Relaxed point defects in NbRuAs (Pnma)

Each is one defect in a periodic cell, named by the atoms that it adds and removes. Nearby atoms may have rearranged, and its site needn't be the most stable one. Unless it was free, the lattice is the bulk crystal's, which may come from another functional.

One Nb vacancy (As16Nb15Ru16), relaxed in r2SCAN:
47
Lattice="-6.4676 0 7.3453 -6.4676 0 -7.3453 6.4676 -7.7339 0" pbc="T T T"
As -1.494 -6.767 -6.402
Nb -3.417 -4.874 -6.089
Nb -6.6 -1.066 -5.001
As -4.714 -2.931 -4.628
As 1.601 -6.767 -4.414
Ru -2.296 -6.767 -4.113
Ru -2.3 -2.903 -4.149
Ru -4.155 -1.008 -3.26
Ru -4.147 -4.831 -3.215
As -1.641 -4.882 -2.765
As -1.709 -0.967 -2.773
As -8.109 -0.919 -2.765
Nb -6.304 -2.887 -2.397
Nb 0.164 -2.913 -2.397
Nb -3.106 -2.884 -1.351
Nb -3.086 -6.767 -1.289
Nb 3.427 -6.767 -1.273
As 1.444 -4.928 -0.996
As -5.024 -0.872 -0.996
As -4.952 -4.849 -0.908
Ru -7.402 -4.828 -0.446
Ru -0.961 -4.768 -0.425
Ru -7.429 -1.032 -0.425
Ru -0.934 -0.972 -0.446
Ru -5.496 -2.876 0.389
Ru 0.972 -2.925 0.389
Ru -5.553 -6.767 0.52
Ru 0.982 -6.767 0.536
As -1.452 -6.767 0.878
As -8.028 -2.896 0.888
As -1.561 -2.904 0.888
Nb -3.413 -4.963 1.308
Nb -3.417 -0.926 1.256
Nb -9.88 -0.838 1.308
Nb -6.6 -4.735 2.345
Nb -0.147 -4.788 2.384
Nb -6.615 -1.012 2.384
As -4.714 -2.869 2.717
As 1.711 -6.767 2.808
Ru -2.313 -6.767 3.208
Ru -2.3 -2.897 3.196
Ru -4.155 -4.792 4.085
Ru -4.147 -0.969 4.13
As -1.709 -4.834 4.572
Nb 0.154 -6.767 5.001
Nb -3.106 -2.916 5.994
As -4.952 -0.951 6.437
